Relaxed structures: F-43m VFeSb(110) on F-43m ScPdSb(110)

4 cells of VFeSb(110) on 3 of ScPdSb(110), with [1-10] along [1-1-2]; the film is strained by −4.5% and −4.5% in the plane and +5.1% along its normal. The learned potential PET-MAD placed the film on the substrate, for up to three pairs of terminations. DFT then relaxed up to 6 Å on each side of the interface, with the rest of the substrate held and the rest of the film rigid, and the same atoms of each slab alone.

The interface (44 Fe, 30 Pd, 74 Sb, 30 Sc and 44 V atoms), relaxed in r2SCAN+rVV10:
222
Lattice="4.4745 6.3279 0 -8.949 6.3279 0 0 0 57.6" pbc="T T F"
Sb -6.704 6.231 6.716
Sb -2.229 6.231 6.716
Sb 2.246 6.231 6.716
Pd 0.005 1.503 6.982
Sc -2.232 3.106 7.002
Pd -4.469 7.831 6.982
Pd 0.005 7.831 6.982
Sc -6.707 9.434 7.002
Sc -2.232 9.434 7.002
Sb -4.473 3.171 9.103
Sb 0.001 3.171 9.103
Pd -2.237 4.744 9.138
Pd 2.237 4.744 9.138
Sc -4.471 6.318 9.076
Sc 0.003 6.318 9.076
Sb -4.473 9.499 9.103
Pd -2.237 11.072 9.138
Sc -4.471 12.646 9.076
Pd 0 1.582 11.343
Sc -2.237 3.164 11.343
Sc 2.237 3.164 11.343
Sb -6.712 6.328 11.343
Sb -2.237 6.328 11.343
Sb 2.237 6.328 11.343
Pd -4.474 7.91 11.343
Pd 0 7.91 11.343
Sc -2.237 9.492 11.343
Sc 0 0 13.581
Sb -4.475 3.164 13.581
Sb 0 3.164 13.581
Pd -6.712 4.746 13.581
Pd -2.237 4.746 13.581
Pd 2.237 4.746 13.581
Sc -4.474 6.328 13.581
Sc 0 6.328 13.581
Sb -4.474 9.492 13.581
Pd 0 1.582 15.818
Sc -2.237 3.164 15.818
Sc 2.237 3.164 15.818
Sb -6.712 6.328 15.818
Sb -2.237 6.328 15.818
Sb 2.237 6.328 15.818
Pd -4.474 7.91 15.818
Pd 0 7.91 15.818
Sc -2.237 9.492 15.818
Sc 0 0 18.055
Sb -4.475 3.164 18.055
Sb 0 3.164 18.055
Pd -6.712 4.746 18.055
Pd -2.237 4.746 18.055
Pd 2.237 4.746 18.055
Sc -4.474 6.328 18.055
Sc 0 6.328 18.055
Sb -4.474 9.492 18.055
Pd 0 1.582 20.292
Sc -2.237 3.164 20.292
Sc 2.237 3.164 20.292
Sb -6.712 6.328 20.292
Sb -2.237 6.328 20.292
Sb 2.237 6.328 20.292
Pd -4.474 7.91 20.292
Pd 0 7.91 20.292
Sc -2.237 9.492 20.292
Sb 0.004 3.147 22.518
Pd -2.231 4.739 22.514
Pd 2.232 4.734 22.531
Sc -4.48 6.306 22.519
Sc 0.008 6.311 22.528
Sb -4.494 9.48 22.515
Sb 0.007 9.48 22.521
Pd -2.241 11.057 22.525
Sc -4.483 12.631 22.52
Pd 0.012 1.536 24.71
Sc -2.225 3.165 24.742
Sb -2.241 6.331 24.744
Pd -4.525 7.89 24.714
Pd 0.022 7.875 24.728
Sc -2.245 9.413 24.712
Sc 2.213 3.164 24.797
Sb -6.735 6.242 24.81
Sb 2.239 6.277 24.804
Sb -0.066 3.126 26.892
Sb -4.383 3.196 26.865
Sb -4.512 9.49 26.896
Sc -0.034 0.042 27.031
Pd -2.259 4.876 26.986
Sc -4.51 6.352 26.988
Pd -2.22 10.889 27.027
Pd 2.219 4.763 27.15
Sc 0.023 6.339 27.081
Fe -3.248 8.752 29.11
Fe -0.85 2.317 29.256
Sb -5.719 8 29.306
Sb 1.198 8.068 29.334
V -1.106 9.679 29.345
V 1.194 3.345 29.388
Sb -1.185 4.835 29.42
Fe -5.472 5.554 29.414
Sb -3.412 11.295 29.448
Fe 1.157 5.615 29.504
V -3.355 6.437 29.533
V 3.324 6.409 29.622
Sb -2.224 8.098 31.428
Sb 0.04 1.737 31.52
V -2.204 3.266 31.5
Fe -2.189 5.642 31.531
V 0.015 6.454 31.488
Fe -6.571 8.752 31.53
Fe 0.124 8.772 31.466
V -4.467 9.604 31.456
Sb 2.198 4.837 31.598
Sb -4.486 4.853 31.555
V -6.687 6.438 31.568
Fe -4.438 11.942 31.595
Fe -1.036 2.448 33.632
Sb -1.126 4.881 33.636
Fe -5.519 5.605 33.648
V -3.319 6.45 33.635
Sb 1.114 8.035 33.632
Fe -3.244 8.756 33.601
V -1.093 9.593 33.649
V 1.137 3.265 33.675
Fe 1.186 5.606 33.671
V 3.38 6.444 33.663
Sb -5.571 8.039 33.658
Sb -3.358 11.183 33.66
Sb -0.01 1.716 35.766
V -2.222 3.28 35.767
Sb -4.484 4.88 35.766
Sb 2.228 4.88 35.766
Fe -2.155 5.607 35.766
V -6.696 6.444 35.767
V 0.015 6.444 35.767
Sb -2.247 8.044 35.766
Fe -6.63 8.771 35.766
Fe 0.082 8.771 35.766
V -4.459 9.608 35.767
Fe -4.392 11.935 35.766
Fe -1.036 2.443 37.898
V 1.134 3.28 37.899
Sb -1.128 4.88 37.898
Fe -5.511 5.607 37.898
Fe 1.201 5.607 37.898
V -3.341 6.444 37.899
V 3.371 6.444 37.899
Sb -5.603 8.044 37.898
Sb 1.109 8.044 37.898
Fe -3.274 8.771 37.898
V -1.103 9.608 37.899
Sb -3.365 11.208 37.898
Sb -0.01 1.716 40.03
V -2.222 3.28 40.031
Sb -4.484 4.88 40.03
Sb 2.228 4.88 40.03
Fe -2.155 5.607 40.031
V -6.696 6.444 40.031
V 0.015 6.444 40.031
Sb -2.247 8.044 40.03
Fe -6.63 8.771 40.031
Fe 0.082 8.771 40.031
V -4.459 9.608 40.031
Fe -4.392 11.935 40.031
Fe -1.036 2.443 42.163
V 1.134 3.28 42.163
Sb -1.128 4.88 42.162
Fe -5.511 5.607 42.163
Fe 1.201 5.607 42.163
V -3.341 6.444 42.163
V 3.371 6.444 42.163
Sb -5.603 8.044 42.162
Sb 1.109 8.044 42.162
Fe -3.274 8.771 42.163
V -1.103 9.608 42.163
Sb -3.365 11.208 42.162
Sb -0.01 1.716 44.294
V -2.222 3.28 44.295
Sb -4.484 4.88 44.294
Sb 2.228 4.88 44.294
Fe -2.155 5.607 44.295
V -6.696 6.444 44.295
V 0.015 6.444 44.295
Sb -2.247 8.044 44.294
Fe -6.63 8.771 44.295
Fe 0.082 8.771 44.295
V -4.459 9.608 44.295
Fe -4.392 11.935 44.295
Fe -1.067 2.463 46.364
V 1.11 3.298 46.377
Fe -5.541 5.627 46.364
Fe 1.17 5.627 46.364
V -3.364 6.462 46.377
V 3.348 6.462 46.377
Fe -3.304 8.791 46.364
V -1.127 9.626 46.377
Sb -1.157 4.899 46.465
Sb -5.631 8.063 46.465
Sb 1.081 8.063 46.465
Sb -3.394 11.227 46.465
Sb -0.032 1.734 48.456
Sb -4.507 4.897 48.456
Sb 2.205 4.897 48.456
Sb -2.269 8.061 48.456
Fe -2.201 5.639 48.577
Fe -6.675 8.803 48.577
Fe 0.036 8.803 48.577
Fe -4.438 11.967 48.577
V -2.251 3.302 48.677
V -6.726 6.466 48.677
V -0.014 6.466 48.677
V -4.489 9.63 48.677
Fe -1.121 2.502 50.493
V 1.014 3.368 50.479
Fe -5.596 5.667 50.493
Fe 1.116 5.667 50.493
V -3.46 6.532 50.479
V 3.252 6.532 50.479
Fe -3.358 8.83 50.493
V -1.223 9.696 50.479
Sb -1.278 4.985 50.914
Sb -5.752 8.149 50.914
Sb 0.96 8.149 50.914
Sb -3.515 11.313 50.914

The strained slab of F-43m VFeSb(110) alone (44 Fe, 44 Sb and 44 V atoms), relaxed in r2SCAN+rVV10:
132
Lattice="4.4745 6.3279 0 -8.949 6.3279 0 0 0 35.84" pbc="T T F"
Sb -1.256 4.866 6.977
Sb -5.73 8.03 6.977
Sb 0.981 8.03 6.977
Sb -3.494 11.194 6.977
Fe -1.083 2.371 7.468
V 1.074 3.219 7.52
Fe -5.558 5.535 7.468
Fe 1.154 5.535 7.468
V -3.4 6.382 7.52
V 3.311 6.383 7.52
Fe -3.32 8.699 7.468
V -1.164 9.547 7.52
V -2.155 3.128 9.299
Fe -2.134 5.487 9.335
V -6.629 6.292 9.299
V 0.083 6.293 9.299
Fe -6.609 8.651 9.335
Fe 0.103 8.651 9.335
V -4.392 9.457 9.299
Fe -4.371 11.815 9.335
Sb 0.053 1.568 9.51
Sb -4.422 4.732 9.51
Sb 2.29 4.732 9.51
Sb -2.184 7.896 9.51
Sb -1.106 4.76 11.491
Sb -5.581 7.924 11.491
Sb 1.131 7.924 11.492
Sb -3.343 11.088 11.492
Fe -1.014 2.322 11.57
V 1.16 3.158 11.579
Fe -5.488 5.486 11.57
Fe 1.224 5.486 11.57
V -3.315 6.322 11.579
V 3.397 6.322 11.579
Fe -3.251 8.65 11.57
V -1.078 9.486 11.579
Sb 0.026 1.587 13.657
V -2.186 3.15 13.658
Sb -4.448 4.75 13.657
Sb 2.264 4.75 13.657
Fe -2.119 5.478 13.658
V -6.661 6.314 13.658
V 0.051 6.314 13.658
Sb -2.211 7.914 13.657
Fe -6.594 8.642 13.658
Fe 0.118 8.642 13.658
V -4.423 9.478 13.658
Fe -4.356 11.806 13.658
Fe -1 2.314 15.79
V 1.17 3.15 15.79
Sb -1.092 4.75 15.789
Fe -5.475 5.478 15.79
Fe 1.237 5.478 15.79
V -3.305 6.314 15.79
V 3.407 6.314 15.79
Sb -5.567 7.914 15.789
Sb 1.145 7.914 15.789
Fe -3.238 8.642 15.79
V -1.067 9.478 15.79
Sb -3.329 11.078 15.789
Sb 0.026 1.587 17.921
V -2.186 3.15 17.922
Sb -4.448 4.75 17.921
Sb 2.264 4.75 17.921
Fe -2.119 5.478 17.922
V -6.661 6.314 17.922
V 0.051 6.314 17.922
Sb -2.211 7.914 17.921
Fe -6.594 8.642 17.922
Fe 0.118 8.642 17.922
V -4.423 9.478 17.922
Fe -4.356 11.806 17.922
Fe -1 2.314 20.054
V 1.17 3.15 20.054
Sb -1.092 4.75 20.054
Fe -5.475 5.478 20.054
Fe 1.237 5.478 20.054
V -3.305 6.314 20.054
V 3.407 6.314 20.054
Sb -5.567 7.914 20.054
Sb 1.145 7.914 20.054
Fe -3.238 8.642 20.054
V -1.067 9.478 20.054
Sb -3.329 11.078 20.054
Sb 0.026 1.587 22.186
V -2.186 3.15 22.186
Sb -4.448 4.75 22.186
Sb 2.264 4.75 22.186
Fe -2.119 5.478 22.186
V -6.661 6.314 22.186
V 0.051 6.314 22.186
Sb -2.211 7.914 22.186
Fe -6.594 8.642 22.186
Fe 0.118 8.642 22.186
V -4.423 9.478 22.186
Fe -4.356 11.806 22.186
Fe -1.031 2.333 24.255
V 1.146 3.169 24.269
Fe -5.505 5.497 24.255
Fe 1.206 5.497 24.255
V -3.328 6.332 24.269
V 3.383 6.332 24.269
Fe -3.268 8.661 24.255
V -1.091 9.496 24.269
Sb -1.121 4.769 24.356
Sb -5.595 7.933 24.356
Sb 1.117 7.933 24.356
Sb -3.358 11.097 24.356
Sb 0.004 1.604 26.347
Sb -4.471 4.768 26.347
Sb 2.241 4.768 26.347
Sb -2.233 7.932 26.347
Fe -2.165 5.51 26.468
Fe -6.639 8.674 26.468
Fe 0.072 8.674 26.468
Fe -4.402 11.838 26.468
V -2.215 3.173 26.568
V -6.69 6.337 26.568
V 0.022 6.337 26.568
V -4.453 9.501 26.568
Fe -1.085 2.373 28.384
V 1.05 3.238 28.37
Fe -5.56 5.537 28.384
Fe 1.152 5.537 28.384
V -3.424 6.402 28.37
V 3.287 6.402 28.37
Fe -3.322 8.701 28.384
V -1.187 9.566 28.37
Sb -1.242 4.855 28.805
Sb -5.716 8.019 28.805
Sb 0.996 8.019 28.805
Sb -3.479 11.183 28.805
